Relaxed structures from a DFT study of one CH4 molecule in phosphosilicate glass with one P to eight Si (modelled as Si32P4O74)

They can include metastable forms, forms that only their symmetry keeps from distorting, and reference structures, such as a clean host or a free molecule. Many lattices were held, and may come from another functional. Learned potentials proposed many of the starting structures, and made any amorphous part.

A cell of the film with one added CH4 (1 C, 4 H, 74 O, 4 P and 32 Si atoms), relaxed in r2SCAN+rVV10:
115
Lattice="12.0731 -0.0934 -0.0073 -0.094 11.4388 0.0469 -0.0072 0.0464 11.8446" pbc="T T T"
O 3.058 1.081 0.104
Si 4.085 5.992 0.149
O 0.416 0.656 0.158
O 5.605 1.674 0.278
O 1.339 3.095 0.339
O 7.562 4.847 0.446
Si 8.587 10.198 0.417
O 9.956 11.039 0.377
Si 7.174 1.427 0.458
O 7.355 11.248 0.556
Si 1.634 1.539 0.679
Si 1.43 4.641 0.727
O 4.077 9.906 0.73
O 10.012 2.763 0.83
P 6.942 6.12 0.775
O 2.978 5.074 0.867
O 5.411 6.071 1.111
O 8.614 9.238 1.725
O 7.655 2.187 1.818
H 4.78 3.479 1.966
O 7.59 6.809 2.037
O 6.062 8.861 2.086
Si 9.161 2.646 2.215
O 0.696 4.828 2.182
Si 4.663 9.629 2.188
O 1.631 1.3 2.27
O 0.744 7.391 2.369
Si 7.52 8.375 2.534
C 4.67 3.599 3.043
O 4.891 11.039 2.983
O 9.371 4.027 3.055
P 0.568 6.124 3.058
O 3.647 8.702 3.062
O 9.655 1.473 3.204
H 4.596 4.659 3.29
H 3.768 3.081 3.377
O 11.66 -0.075 3.547
Si 1.15 0.404 3.5
H 5.541 3.167 3.532
O 1.826 10.445 3.632
O 11.236 5.85 3.727
O 7.75 8.526 4.127
Si 10.287 0.42 4.229
Si 10.308 4.601 4.238
O 1.635 5.84 4.19
Si 2.802 9.367 4.284
O 9.184 10.647 4.588
Si 5.057 11.103 4.599
O 1.558 1.347 4.747
O 11.329 3.475 4.82
O 4.802 1.181 5.045
O 6.562 10.734 5.005
Si 7.907 9.828 5.112
O 1.989 8.277 5.158
O 3.92 10.12 5.222
O 3.999 6.664 5.34
Si 2.365 6.715 5.353
O 9.392 5.107 5.478
O 10.619 1.109 5.665
Si 11.204 2.534 6.148
O 5.107 3.324 6.187
Si 1.698 1.434 6.324
P 4.683 1.849 6.451
O 6.073 5.68 6.6
Si 4.991 6.87 6.622
O 3.157 1.997 6.727
O 5.825 8.231 6.696
O 8.063 9.424 6.681
O 7.643 3.617 6.824
O 1.849 6.078 6.753
O 0.559 2.417 6.887
Si 9.069 4.371 6.894
O 1.459 11.331 6.924
Si 6.167 4.163 7.117
O 10.205 3.255 7.183
O 5.435 1.203 7.519
Si 6.879 8.957 7.7
O 4.041 6.849 7.941
O 9.039 5.415 8.115
Si 2.679 5.988 8.147
O 3.492 10.563 8.057
P 2.004 10.937 8.338
O 6.114 10.18 8.423
O 3.149 4.484 8.523
O 5.764 4.084 8.674
O 1.266 9.591 8.666
O 7.431 7.993 8.886
Si 4.723 10.493 9.158
O 1.92 0.549 9.297
O 11.376 5.67 9.27
O 1.823 6.588 9.354
Si 4.395 4.171 9.535
Si 9.797 5.445 9.545
O 4.849 0.302 10.102
O 4.31 9.206 10.071
Si 0.436 6.478 10.167
Si 0.628 9.443 10.199
O 4.078 2.814 10.286
O 9.644 4.046 10.315
O 9.228 6.737 10.344
O 11.521 10.439 10.262
O 10.559 1.54 10.433
Si 8.045 7.835 10.376
O -0.033 7.997 10.43
O 4.531 5.397 10.586
O 8.464 9.294 10.939
Si 4.372 1.464 11.102
O 8.047 2.067 11.068
Si 9.56 2.652 11.103
Si 11.177 0.229 11.17
O 1.892 9.569 11.201
Si 3.413 9.053 11.405
O 0.657 5.617 11.507
O 6.95 7.253 11.465
O 3.45 7.499 11.819

A cell of the film with one added CH4 (1 C, 4 H, 74 O, 4 P and 32 Si atoms), relaxed in r2SCAN+rVV10:
115
Lattice="12.0731 -0.0934 -0.0073 -0.094 11.4388 0.0469 -0.0072 0.0464 11.8446" pbc="T T T"
O 3.499 7.557 0.083
O 0.492 0.796 0.201
O 3.14 1.19 0.197
Si 4.164 6.112 0.269
O 5.688 1.791 0.369
O 1.442 3.218 0.443
O 10.032 11.182 0.443
Si 7.26 1.523 0.519
O 7.632 4.972 0.533
Si 8.679 10.316 0.482
O 7.426 11.343 0.597
Si 1.712 1.653 0.758
Si 1.543 4.759 0.846
P 7.032 6.258 0.85
O 4.122 10.014 0.839
O 10.101 2.885 0.861
O 3.097 5.172 1.026
O 5.504 6.24 1.2
O 8.721 9.375 1.803
O 7.776 2.254 1.88
O 7.695 6.953 2.101
O 6.168 9.012 2.132
O 1.684 1.395 2.345
Si 9.275 2.747 2.258
H 5.782 3.933 2.349
O 0.786 4.949 2.288
Si 4.761 9.755 2.278
O 0.834 7.515 2.47
Si 7.616 8.518 2.603
O 9.478 4.131 3.096
O 4.979 11.178 3.053
O 9.808 1.587 3.24
P 0.652 6.248 3.16
O 3.794 8.813 3.193
C 5.773 4.127 3.42
O 11.752 -0.018 3.644
Si 1.235 0.482 3.574
H 6.428 4.973 3.646
O 1.926 10.529 3.671
H 4.759 4.356 3.753
O 11.313 5.972 3.816
H 6.138 3.24 3.934
O 7.815 8.668 4.201
Si 10.382 0.527 4.291
Si 10.391 4.705 4.298
O 1.712 5.97 4.299
Si 2.912 9.495 4.379
O 9.248 10.784 4.651
Si 5.137 11.274 4.666
O 1.652 1.416 4.824
O 11.421 3.592 4.888
O 4.895 1.365 5.092
O 6.635 10.886 5.082
Si 7.972 9.971 5.186
O 2.107 8.408 5.265
O 3.991 10.311 5.309
O 4.091 6.763 5.441
O 9.446 5.19 5.525
Si 2.459 6.839 5.455
O 10.703 1.224 5.725
Si 11.292 2.645 6.211
O 5.169 3.457 6.339
Si 1.781 1.522 6.4
P 4.764 1.969 6.532
O 6.172 5.803 6.72
Si 5.083 6.986 6.719
O 3.236 2.09 6.808
O 5.909 8.354 6.773
O 8.132 9.569 6.756
O 0.646 2.517 6.949
O 7.727 3.733 6.948
O 1.938 6.209 6.856
Si 9.157 4.483 6.962
O 1.536 11.426 7.016
O 10.293 3.366 7.247
Si 6.254 4.287 7.245
O 5.521 1.278 7.567
Si 6.962 9.081 7.78
O 4.134 6.977 8.04
O 9.175 5.558 8.156
Si 2.772 6.118 8.248
O 3.567 10.656 8.158
P 2.08 11.035 8.431
O 6.188 10.278 8.533
O 3.237 4.612 8.625
O 5.855 4.214 8.802
O 1.338 9.69 8.757
O 7.537 8.11 8.95
Si 4.795 10.592 9.264
O 1.994 0.65 9.386
O 11.489 5.752 9.389
O 1.917 6.725 9.452
Si 4.474 4.292 9.645
Si 9.897 5.557 9.606
O 4.927 0.415 10.192
O 4.378 9.314 10.187
O 9.688 4.15 10.346
Si 0.538 6.59 10.274
Si 0.694 9.548 10.287
O 11.588 10.544 10.338
O 4.153 2.925 10.377
O 9.326 6.846 10.407
Si 8.149 7.948 10.44
O 10.629 1.652 10.467
O 0.036 8.102 10.526
O 4.593 5.509 10.706
O 8.579 9.4 11.011
O 8.117 2.171 11.123
Si 9.629 2.761 11.141
Si 11.252 0.354 11.224
Si 4.453 1.576 11.194
O 1.951 9.682 11.297
O 7.047 7.374 11.526
Si 3.468 9.158 11.512
O 0.799 5.746 11.618

A cell of the film with one added CH4 (1 C, 4 H, 74 O, 4 P and 32 Si atoms), relaxed in r2SCAN+rVV10:
115
Lattice="12.0731 -0.0934 -0.0073 -0.094 11.4388 0.0469 -0.0072 0.0464 11.8446" pbc="T T T"
O 2.897 1.01 0.035
O 0.251 0.613 0.058
Si 3.963 5.897 0.115
O 5.44 1.607 0.236
O 1.195 3.039 0.285
Si 8.434 10.133 0.35
O 9.801 10.976 0.296
Si 7.013 1.357 0.399
O 7.468 4.782 0.399
O 7.198 11.178 0.49
Si 1.473 1.475 0.603
O 9.855 2.69 0.734
Si 1.316 4.58 0.685
P 6.826 6.046 0.719
O 3.9 9.824 0.675
O 2.876 4.97 0.858
O 5.297 5.964 1.067
O 8.475 9.186 1.667
O 7.509 2.116 1.754
O 7.465 6.755 1.974
O 5.921 8.794 1.988
Si 9.021 2.581 2.129
O 0.563 4.783 2.128
Si 4.526 9.563 2.119
O 1.459 1.217 2.189
O 0.596 7.35 2.309
Si 7.375 8.322 2.466
O 4.759 10.988 2.88
O 9.246 3.964 2.961
P 0.427 6.082 2.999
O 3.543 8.643 3.037
O 9.53 1.413 3.117
Si 0.991 0.312 3.418
O 1.672 10.355 3.536
O 11.41 11.265 3.518
O 11.095 5.796 3.666
Si 10.141 0.355 4.149
O 1.496 5.809 4.13
O 7.578 8.486 4.063
Si 10.171 4.535 4.155
Si 2.675 9.329 4.231
O 9.024 10.598 4.515
Si 4.913 11.103 4.492
O 1.401 1.25 4.666
O 11.196 3.414 4.738
O 4.674 1.207 4.88
O 6.407 10.715 4.918
Si 7.74 9.794 5.041
O 1.89 8.237 5.126
O 3.762 10.154 5.145
O 3.874 6.589 5.283
Si 2.241 6.665 5.295
O 9.237 5.026 5.388
O 10.485 1.045 5.58
Si 11.071 2.47 6.064
O 4.966 3.308 6.096
Si 1.563 1.364 6.238
H 10.054 7.582 6.157
H 11.234 8.923 6.235
P 4.551 1.822 6.315
O 3.025 1.947 6.605
O 5.963 5.64 6.558
Si 4.858 6.81 6.567
O 5.663 8.189 6.639
O 7.886 9.4 6.613
O 1.72 6.014 6.687
O 0.429 2.353 6.801
O 7.506 3.557 6.778
Si 8.936 4.307 6.816
C 10.82 8.064 6.766
O 1.329 11.27 6.862
H 11.619 7.352 6.978
O 10.072 3.189 7.1
Si 6.031 4.114 7.055
O 5.309 1.139 7.356
Si 6.725 8.909 7.641
H 10.371 8.402 7.704
O 3.909 6.774 7.886
O 8.934 5.368 8.023
O 3.353 10.497 8.007
Si 2.54 5.925 8.088
P 1.865 10.876 8.28
O 5.966 10.118 8.389
O 2.989 4.42 8.477
O 5.605 4.016 8.604
O 1.126 9.53 8.603
O 7.29 7.931 8.812
Si 4.57 10.412 9.119
O 1.779 0.489 9.236
O 11.25 5.557 9.251
O 1.677 6.546 9.278
Si 4.244 4.098 9.476
Si 9.657 5.372 9.471
O 4.704 0.232 10.047
O 4.153 9.123 10.024
Si 0.304 6.41 10.113
Si 0.472 9.367 10.127
O 3.932 2.736 10.217
O 9.452 3.966 10.216
O 11.369 10.367 10.186
O 10.379 1.463 10.334
O 9.087 6.668 10.263
Si 7.899 7.761 10.305
O 11.873 7.83 10.344
O 4.386 5.312 10.541
O 8.31 9.219 10.878
Si 4.219 1.393 11.046
O 7.87 1.994 10.997
Si 9.385 2.576 11.012
Si 11.014 0.165 11.08
O 1.731 9.464 11.142
O 6.809 7.166 11.395
Si 3.252 8.955 11.355
O 0.584 5.581 11.461
O 3.319 7.404 11.783

A cell of the film with one added CH4 (1 C, 4 H, 74 O, 4 P and 32 Si atoms), relaxed in r2SCAN+rVV10:
115
Lattice="11.4814 -0.0971 -0.2241 -0.0976 11.6864 0.1578 -0.2229 0.1594 11.5289" pbc="T T T"
O 10.409 3.472 -0.13
Si 5.224 1.028 -0.034
O 9.037 8.351 0.026
Si 3.523 8.193 0.23
O 7.821 3.574 0.328
Si 11.265 2.222 0.388
O 10.249 0.948 0.536
Si 9.217 4.387 0.471
O 8.333 10.875 0.876
O 2.188 0.161 1.052
P 5.903 7.117 1.094
O 3.102 9.436 1.136
O 1.522 4.876 1.218
O 4.333 7.119 1.181
O 6.495 8.447 1.193
O 0.367 8.28 1.365
O 5.501 1.021 1.563
O 10.61 10.44 1.608
P 9.521 11.551 1.663
O 9.519 4.79 1.99
O 0.416 2.716 2.076
Si 2.605 10.607 2.112
O 6.404 6.175 2.219
P 1.458 3.891 2.283
O 2.783 3.085 2.532
Si 0.025 9.363 2.501
O 9.245 0.384 2.809
O 5.269 3.952 2.855
Si 5.09 0.44 3.019
O 1.387 10.062 3.018
O 3.801 11.048 3.073
Si 6.215 5.117 3.451
O 10.718 8.565 3.458
Si 4.044 3.165 3.564
Si 9.234 4.846 3.575
O 1.052 4.478 3.678
O 7.669 4.574 3.847
O 4.532 1.677 3.917
O 6.209 11.384 3.909
O 9.622 6.298 4.149
O 10.137 3.714 4.288
Si 10.607 7.474 4.633
O 5.51 5.739 4.777
Si 0.225 3.731 4.879
O 3.578 4.011 4.854
O 0.771 2.211 4.975
O 3.088 6.685 5.121
O 8.033 9.873 5.165
O 0.544 6.96 5.282
Si 7.015 11.125 5.263
Si 4.064 5.445 5.476
O 7.773 0.821 5.586
O 10.015 8.25 5.906
O 1.903 9.028 5.893
O 10.337 0.915 5.997
Si 1.926 7.412 5.994
Si 0.442 1.285 6.276
O 0.472 4.437 6.313
O 1.158 11.595 6.294
Si 8.652 8.963 6.36
O 6.019 10.706 6.499
Si 8.903 1.369 6.581
H 4.729 1.751 6.577
O 3.611 10.887 6.66
O 8.75 2.959 6.782
O 7.622 7.783 6.789
Si 2.064 10.358 6.773
O 4.01 5.215 7.077
O 4.658 8.611 7.104
H 5.8 3.053 7.158
P 4.822 10.057 7.219
C 5.223 2.173 7.453
O 2.066 6.907 7.542
O 0.808 2.196 7.595
O 9.018 9.905 7.606
O 8.445 5.379 7.673
Si 0.556 3.801 7.821
H 5.889 1.426 7.887
Si 7.721 6.779 8.048
O 8.801 0.707 8.069
Si 8.991 3.911 8.072
H 4.472 2.468 8.189
Si 2.914 5.677 8.205
O 1.752 9.989 8.316
O 10.607 3.945 8.355
O 1.821 4.507 8.556
Si 9.488 11.04 8.636
O 11.089 11.286 8.579
O 6.263 6.516 8.669
O 4.967 10.585 8.683
O 8.633 7.545 9.138
O 8.125 3.325 9.324
O 3.815 6.018 9.524
Si 0.934 10.753 9.478
Si 5.397 5.857 9.848
O 1.994 0.216 9.913
O 5.754 4.297 9.994
O 9.186 10.635 10.144
Si 5.203 10.125 10.226
Si 6.938 3.294 10.435
O 10.897 7.266 10.4
O 6.767 9.816 10.37
Si 9.293 7.303 10.577
O 4.261 8.852 10.553
O 6.222 1.866 10.685
O 0.526 9.751 10.662
O 8.819 5.873 11.117
Si 2.097 1.172 11.207
O 3.555 1.895 11.19
O 0.808 2.164 11.163
O 1.99 7.639 11.167
Si 8.154 9.942 11.169
O 4.772 11.34 11.175
O 5.912 6.53 11.266
Si 0.521 8.279 11.334

A cell of the film with one added CH4 (1 C, 4 H, 74 O, 4 P and 32 Si atoms), relaxed in r2SCAN+rVV10:
115
Lattice="11.4814 -0.0971 -0.2241 -0.0976 11.6864 0.1578 -0.2229 0.1594 11.5289" pbc="T T T"
O 10.4 3.459 -0.142
Si 5.239 1.042 -0.019
O 9.065 8.361 0.009
Si 3.543 8.203 0.199
O 7.81 3.581 0.296
Si 11.27 2.217 0.371
O 10.272 0.93 0.523
Si 9.213 4.381 0.459
O 8.352 10.865 0.883
O 2.149 0.14 1.003
O 4.343 7.111 1.134
P 5.912 7.072 1.077
O 6.543 8.388 1.109
O 3.13 9.432 1.128
O 1.517 4.882 1.215
O 0.391 8.275 1.357
O 5.542 1.109 1.572
O 10.628 10.429 1.618
P 9.544 11.544 1.662
O 9.507 4.765 1.985
O 0.415 2.715 2.061
Si 2.615 10.619 2.075
P 1.451 3.892 2.274
O 6.372 6.187 2.265
O 2.776 3.085 2.526
Si 0.057 9.356 2.499
O 9.27 0.391 2.804
O 5.244 3.962 2.867
Si 5.107 0.495 3.009
O 1.422 10.059 3.007
O 3.806 11.133 2.998
H 5.754 9.052 3.312
Si 6.205 5.104 3.481
O 10.764 8.551 3.461
Si 4.023 3.167 3.573
Si 9.235 4.837 3.571
H 4.444 7.874 3.572
O 1.045 4.473 3.672
O 7.67 4.571 3.849
O 4.532 1.694 3.941
O 6.216 11.441 3.913
O 9.633 6.293 4.133
C 5.101 8.597 4.053
O 10.139 3.711 4.292
H 4.468 9.353 4.515
Si 10.609 7.47 4.638
O 5.512 5.648 4.848
H 5.684 8.098 4.826
Si 0.229 3.719 4.877
O 3.537 3.978 4.877
O 0.772 2.197 4.967
O 3.075 6.623 5.18
O 8.002 9.892 5.183
O 0.531 6.954 5.335
Si 6.995 11.154 5.278
Si 4.052 5.383 5.526
O 7.768 0.847 5.588
O 9.988 8.26 5.887
O 1.945 9 5.913
O 10.336 0.902 5.979
Si 1.923 7.383 6.036
Si 0.442 1.265 6.264
O 0.488 4.419 6.313
O 1.149 11.567 6.284
Si 8.631 8.97 6.363
O 6.005 10.764 6.529
Si 8.912 1.375 6.572
O 3.603 10.905 6.69
O 8.764 2.967 6.765
O 7.608 7.783 6.793
Si 2.067 10.343 6.782
O 4.003 5.149 7.125
O 4.692 8.673 7.274
P 4.828 10.126 7.295
O 0.802 2.174 7.587
O 2.072 6.883 7.584
O 9.009 9.902 7.613
O 8.442 5.379 7.673
Si 0.556 3.779 7.821
O 8.811 0.716 8.059
Si 8.997 3.912 8.06
Si 7.716 6.778 8.052
Si 2.907 5.642 8.242
O 10.61 3.939 8.349
O 1.742 9.97 8.32
O 1.81 4.475 8.581
Si 9.49 11.046 8.63
O 11.092 11.284 8.562
O 6.263 6.514 8.687
O 4.965 10.728 8.735
O 8.639 7.542 9.133
O 8.138 3.307 9.305
Si 0.934 10.759 9.471
O 3.813 5.992 9.553
Si 5.399 5.816 9.845
O 2.002 0.23 9.876
O 5.752 4.249 9.924
O 9.202 10.656 10.144
Si 5.221 10.165 10.248
Si 6.943 3.274 10.404
O 10.915 7.277 10.38
O 6.787 9.847 10.353
O 4.285 8.876 10.531
Si 9.312 7.306 10.567
O 6.229 1.845 10.655
O 0.53 9.774 10.671
O 0.814 2.178 11.141
O 8.844 5.879 11.119
O 2.006 7.66 11.134
Si 2.097 1.176 11.18
O 3.562 1.885 11.192
Si 8.172 9.95 11.161
O 5.92 6.413 11.293
Si 0.535 8.291 11.321
O 4.798 11.33 11.265

A cell of the film with one added CH4 (1 C, 4 H, 74 O, 4 P and 32 Si atoms), relaxed in r2SCAN+rVV10:
115
Lattice="11.4814 -0.0971 -0.2241 -0.0976 11.6864 0.1578 -0.2229 0.1594 11.5289" pbc="T T T"
O 10.39 3.351 -0.069
O 8.987 8.187 0.098
O 7.799 3.453 0.342
Si 11.293 2.125 0.414
O 10.318 0.818 0.549
Si 9.196 4.27 0.512
O 3.179 9.579 0.718
O 2.332 0.233 1.028
O 4.324 7.262 1.03
P 5.892 7.26 1.042
O 6.484 8.598 1.11
O 8.448 10.702 1.059
O 5.694 0.939 1.188
O 1.249 4.935 1.362
O 0.467 8.089 1.43
O 10.829 10.338 1.579
P 9.698 11.403 1.725
Si 2.834 10.597 1.903
O 9.468 4.679 2.036
O 0.463 2.603 2.101
P 1.386 3.867 2.337
O 6.338 6.413 2.254
O 2.822 3.236 2.403
Si 0.271 9.287 2.489
Si 5.33 0.463 2.688
O 5.284 4.145 2.749
O 4.173 10.929 2.726
O 1.715 9.916 2.839
O 9.54 0.231 2.902
H 2.433 1.006 3.154
Si 4.122 3.223 3.393
O 4.712 1.734 3.497
Si 6.15 5.313 3.451
Si 9.179 5.033 3.58
O 11.032 8.691 3.581
O 6.489 11.601 3.686
O 1.044 4.267 3.806
O 7.61 4.823 3.885
O 9.569 6.56 3.921
C 2.236 0.609 4.14
H 1.204 0.281 4.155
O 10.051 4.035 4.491
H 2.801 11.466 4.522
Si 10.588 7.58 4.645
O 3.673 3.909 4.793
O 5.376 5.841 4.774
H 2.409 1.391 4.875
Si 0.095 3.724 5.017
O 0.238 2.135 5.186
O 2.888 6.548 5.155
Si 6.856 11.184 5.191
O 7.905 9.967 5.276
Si 3.969 5.38 5.472
O 0.367 6.873 5.455
O 7.449 0.781 5.88
O 9.92 8.372 5.869
O 5.473 10.664 5.895
O 1.733 8.951 6.006
Si 1.796 7.319 6.086
O 10.046 0.672 6.265
O 0.608 4.387 6.397
Si 8.579 9.046 6.421
Si 0.123 1.185 6.503
O 0.888 11.51 6.584
Si 8.655 1.273 6.821
O 7.568 7.846 6.832
O 4.46 8.5 6.816
O 8.696 2.881 6.878
P 4.661 9.934 6.991
Si 1.803 10.241 6.969
O 3.346 10.79 6.994
O 3.929 5.111 7.075
O 8.379 5.395 7.531
O 2.012 6.822 7.625
O 8.945 9.913 7.719
O 0.579 2.153 7.752
Si 0.528 3.783 7.91
Si 8.966 3.976 8.041
Si 7.694 6.779 8.03
O 8.565 0.661 8.334
O 10.566 4.082 8.342
Si 2.886 5.596 8.25
O 5.369 10.329 8.334
O 1.425 9.781 8.47
O 1.82 4.417 8.669
O 6.232 6.521 8.652
Si 9.355 11.02 8.813
O 10.945 11.344 8.779
O 8.634 7.435 9.165
O 8.145 3.475 9.338
O 3.814 5.997 9.538
Si 0.758 10.699 9.621
O 1.928 0.13 9.914
Si 5.399 5.891 9.866
Si 5.306 10.061 9.946
O 5.75 4.342 10.059
O 4.318 8.804 10.253
O 9.175 10.505 10.302
O 6.24 1.87 10.361
Si 6.944 3.317 10.4
O 10.882 7.187 10.438
O 6.813 9.788 10.379
Si 9.279 7.187 10.612
O 4.753 11.362 10.7
O 0.381 9.737 10.848
O 3.581 1.881 10.986
O 1.987 7.663 10.997
Si 2.125 1.168 11.131
O 8.82 5.749 11.143
Si 5.038 1.152 11.157
O 0.829 2.151 11.152
O 5.958 6.606 11.26
Si 8.125 9.808 11.313
Si 0.506 8.204 11.364
Si 3.327 8.4 11.475

A cell of the film with one added CH4 (1 C, 4 H, 74 O, 4 P and 32 Si atoms), relaxed in r2SCAN+rVV10:
115
Lattice="11.4814 -0.0971 -0.2241 -0.0976 11.6864 0.1578 -0.2229 0.1594 11.5289" pbc="T T T"
O 10.366 3.331 -0.059
O 9.114 8.27 -0.056
Si 5.25 0.975 0.053
Si 3.621 8.077 0.129
O 7.794 3.648 0.33
Si 9.246 4.357 0.496
Si 11.265 2.16 0.55
O 10.287 0.866 0.747
O 8.369 10.786 0.783
O 4.41 6.959 1.05
P 5.983 7.009 1.053
O 3.29 9.3 1.089
O 0.336 8.058 1.19
O 6.543 8.349 1.185
O 2.148 11.648 1.191
O 1.307 5.043 1.279
O 10.623 10.237 1.494
O 5.48 0.989 1.655
P 9.527 11.342 1.683
O 9.522 4.755 2.026
Si 2.687 10.402 2.073
O 0.387 2.826 2.198
O 6.446 6.06 2.191
P 1.372 4.057 2.343
Si 0.048 9.131 2.343
O 2.757 3.337 2.494
H 0.521 0.179 2.6
O 9.164 -0.007 2.86
O 5.322 3.863 2.943
O 1.474 9.687 2.854
Si 4.979 0.433 3.093
O 3.794 10.932 3.104
O 10.711 8.362 3.295
Si 6.262 5.063 3.479
Si 3.976 3.218 3.575
Si 9.29 4.763 3.623
C 0.503 0.302 3.67
H 11.293 0.997 3.689
O 1.027 4.628 3.768
O 4.263 1.667 3.888
O 7.718 4.539 3.905
H 1.518 0.543 3.979
O 6.107 11.517 4.083
O 10.202 3.606 4.306
O 9.761 6.16 4.267
H 0.072 11.073 4.313
Si 10.671 7.441 4.606
O 5.554 5.746 4.775
O 3.561 4.106 4.857
Si 0.265 3.867 5.01
O 3.193 6.822 5.137
O 7.939 9.859 5.147
O 1.049 2.48 5.253
O 0.656 7.114 5.316
Si 7.089 11.224 5.302
O 8.036 0.856 5.488
Si 4.096 5.52 5.48
O 10.024 8.319 5.774
O 2.036 9.211 5.893
O 10.569 1.024 6.043
Si 2.039 7.588 5.997
Si 8.637 8.938 6.284
O 1.521 0.143 6.401
O 0.324 4.627 6.439
Si 0.644 1.479 6.476
Si 9.09 1.381 6.573
O 7.672 7.707 6.699
O 3.807 11.002 6.661
O 6.225 10.991 6.691
O 8.886 2.951 6.838
Si 2.265 10.493 6.842
O 3.999 5.271 7.081
O 4.956 8.783 7.12
P 5.02 10.231 7.289
O 8.381 5.315 7.647
O 2.195 7.101 7.551
O 9.018 9.844 7.553
O 0.826 2.399 7.816
O 8.94 0.654 8.021
Si 0.51 4.003 7.952
Si 7.714 6.743 7.984
Si 8.994 3.909 8.135
Si 2.949 5.817 8.22
O 1.982 10.014 8.36
O 10.577 4.089 8.518
O 11.178 11.125 8.485
O 1.781 4.75 8.621
O 6.251 6.511 8.6
Si 9.57 10.952 8.567
O 5.006 10.727 8.771
O 8.627 7.476 9.088
O 8.118 3.27 9.35
O 3.871 6.069 9.543
Si 1.034 10.719 9.462
Si 5.452 5.838 9.811
O 1.963 0.27 9.907
O 5.753 4.26 9.927
O 10.968 7.271 10.138
O 9.278 10.562 10.081
O 6.836 9.744 10.31
Si 5.278 10.11 10.254
Si 6.927 3.284 10.459
Si 9.383 7.241 10.476
O 4.356 8.8 10.479
O 0.669 9.709 10.652
O 6.221 1.863 10.772
O 9.012 5.816 11.092
O 2.074 7.559 11.052
Si 8.234 9.858 11.083
O 6.067 6.455 11.219
Si 0.595 8.181 11.186
Si 2.111 1.099 11.277
O 3.57 1.814 11.267
O 4.878 11.273 11.284
O 0.835 2.097 11.369

A cell of the film with one added CH4 (1 C, 4 H, 74 O, 4 P and 32 Si atoms), relaxed in r2SCAN+rVV10:
115
Lattice="11.5251 -0.2075 0.1174 -0.204 11.3472 0.2688 0.1155 0.2684 11.8634" pbc="T T T"
O 11.494 0.404 0.182
O 8.901 0.075 0.282
Si 1.554 0.436 0.298
O 1.076 5.909 0.288
Si 7.197 7.152 0.363
P 7.577 0.797 0.753
O 9.686 3.142 0.807
O 7.887 5.957 1.195
O 1.588 10.328 1.234
O 2.057 1.612 1.289
Si 3.143 2.818 1.264
O 7.308 8.512 1.265
O 6.433 10.989 1.464
O 2.486 4.217 1.747
Si 1.904 5.711 1.652
O 3.093 6.816 1.713
O 4.805 8.939 1.947
O 8.022 1.496 2.104
Si 6.323 9.486 2.106
Si 9.117 2.718 2.239
O 4.3 2.488 2.359
O 0.064 8.467 2.491
Si 1.214 9.601 2.621
Si 8.364 5.63 2.696
Si 3.725 7.96 2.664
O 0.846 5.935 2.839
O 8.444 4.016 2.906
O 9.788 6.328 2.913
O 10.317 2.16 3.153
O 2.535 8.897 3.232
Si 11.253 6.832 3.315
O 0.749 10.774 3.628
O 6.7 9.678 3.664
O 7.271 6.115 3.802
Si 4.659 2.826 3.897
O 4.425 7.219 3.906
O 5.41 4.246 4.006
O 5.661 1.729 4.511
O 0.885 2.92 4.502
Si 10.894 2.109 4.653
O 3.298 2.754 4.811
Si 6.461 5.152 4.843
O 11.313 6.963 4.909
O 11.006 0.567 5.155
Si 0.43 10.974 5.183
Si 6.676 9.659 5.282
P 2.027 3.362 5.49
Si 4.713 7.324 5.485
O 9.98 3.032 5.607
O 7.558 4.315 5.669
O 2.093 4.79 5.734
O 8.163 9.223 5.743
O 1.939 0.116 5.753
O 5.585 8.617 5.816
O 0.015 9.571 5.847
Si 6.287 1.253 5.925
O 5.577 6.023 5.889
O 6.241 11.014 6.033
O 7.782 1.803 6.201
O 3.292 7.556 6.23
Si 8.546 3.22 6.33
Si 11.356 7.785 6.263
O 1.775 2.478 6.784
O 9.926 7.676 6.997
O 5.326 1.792 7.124
O 1.013 7.379 7.065
Si 1.771 0.88 7.173
Si 8.823 8.853 7.167
P 2.491 7.273 7.529
O 9.453 10.223 7.776
O 0.382 0.396 7.867
O 8.832 3.673 7.853
O 2.94 0.522 8.194
O 7.716 8.293 8.168
O 2.898 6.086 8.255
O 2.682 8.594 8.389
Si 5.22 2.395 8.637
O 7.441 5.752 8.695
Si 10.638 10.466 8.829
O 3.918 3.335 8.908
O 6.53 3.249 8.95
Si 7.809 4.216 8.997
H 6.48 10.378 9.022
O 11.241 8.948 9.087
Si 7.218 7.244 9.256
O 5.627 7.492 9.448
H 7.55 0.362 9.57
Si 3.582 0.355 9.675
O 4.967 1.167 9.669
O 0.585 7.002 9.798
C 6.987 10.683 9.938
Si 2.858 8.854 9.996
H 7.825 10.02 10.14
O 2.017 4.615 10.242
O 3.76 10.154 10.195
Si 3.555 4.129 10.273
P 0.077 8.407 10.31
O 10.125 10.948 10.259
O 10.109 2.127 10.446
O 8.492 4.2 10.449
O 4.625 5.298 10.519
O 11.018 4.602 10.716
Si 0.855 5.625 10.684
Si 4.845 6.857 10.717
O 7.91 7.483 10.717
O 1.405 9.164 10.68
O 2.47 0.797 10.758
O 3.43 7.611 10.812
H 6.273 10.649 10.759
Si 9.834 3.595 11.07
Si 10.276 0.691 11.154
O 10.6 8.184 11.475
O 3.768 3.2 11.603
O 7.119 1.99 11.655
O 5.728 7.089 12.052
